Relaxed point defects in MgSb2O6 (P42/mnm)

Each is one defect in a periodic cell, named by the atoms that it adds and removes. Nearby atoms may have rearranged, and its site needn't be the most stable one. Unless it was free, the lattice is the bulk crystal's, which may come from another functional.

One interstitial H atom (HMg10O60Sb20, charge +1), loosely relaxed in r2SCAN+rVV10:
91
Lattice="0 4.6529 9.2536 9.3058 4.6529 0 -4.6529 9.3058 0" pbc="T T T"
Sb -2.32 6.967 1.542
Sb 2.344 6.977 1.536
Sb 6.999 6.968 1.546
Sb 2.314 11.603 1.546
Sb 2.368 2.359 1.611
O 0.948 3.734 1.571
O 5.567 3.713 1.577
O 3.732 5.548 1.576
O 8.392 5.546 1.568
O -0.919 5.557 1.577
O -3.711 8.387 1.575
O 0.928 8.379 1.576
O 5.614 8.385 1.562
O -0.962 10.208 1.558
O 3.733 10.212 1.576
O 1.411 6.052 3.019
O 6.076 6.057 3.032
O -1.395 7.886 3.028
O 3.275 7.886 3.021
O 7.934 7.881 3.028
O -3.252 10.716 3.034
O 1.386 10.699 3.033
O 6.068 10.707 3.029
O 3.249 12.538 3.021
O 3.274 3.251 3.077
Sb 0.008 4.653 3.075
Sb 4.679 4.66 3.075
Sb -0.001 9.287 3.066
Sb 4.671 9.298 3.059
Sb 4.654 13.941 3.071
O 0.901 3.762 4.62
O -0.881 5.533 4.623
O 3.772 5.534 4.622
Mg -2.313 6.976 4.615
Mg 2.33 6.968 4.589
Mg 6.996 6.973 4.622
O 0.895 8.41 4.617
O 5.566 8.419 4.609
O -0.892 10.179 4.611
O 3.784 10.191 4.608
Mg -2.329 11.617 4.64
Mg 2.336 11.62 4.614
O 0.904 13.067 4.619
O 5.555 13.065 4.617
O 3.774 14.833 4.62
Sb 0.005 4.637 6.168
O 1.406 6.063 6.2
O -1.378 7.886 6.208
O 3.273 7.909 6.153
O 7.907 7.885 6.214
Sb 0.007 9.305 6.16
Sb 4.681 9.314 6.154
O -3.245 10.703 6.213
O 1.412 10.703 6.202
O 6.081 10.708 6.203
O -1.399 12.54 6.208
O 3.27 12.537 6.202
Sb 0 13.939 6.165
Sb 4.666 13.947 6.172
O 1.388 15.354 6.2
Sb 2.371 7.016 7.62
O 0.947 8.385 7.663
O 5.567 8.366 7.653
O -0.916 10.214 7.657
O 3.734 10.203 7.653
O 8.396 10.202 7.669
Sb -2.318 11.62 7.697
Sb 2.342 11.627 7.686
Sb 6.998 11.621 7.69
O -3.709 13.04 7.663
O 0.926 13.029 7.655
O 5.609 13.035 7.668
O -0.96 14.864 7.674
O 3.73 14.862 7.656
Sb 2.313 16.254 7.688
O 1.219 6.214 9.247
H 0.391 6.789 9.247
O -1.291 7.767 9.245
O 3.202 7.799 9.243
Mg 4.666 9.298 9.242
Mg 0.012 9.364 9.244
O 1.456 10.747 9.24
O 6.104 10.757 9.244
O -1.433 12.509 9.246
O 3.23 12.51 9.238
Mg 0.01 13.935 9.243
Mg 4.657 13.952 9.242
O 1.422 15.378 9.244
O 6.094 15.392 9.245
O 3.188 17.13 9.243
Mg 4.609 18.468 9.247
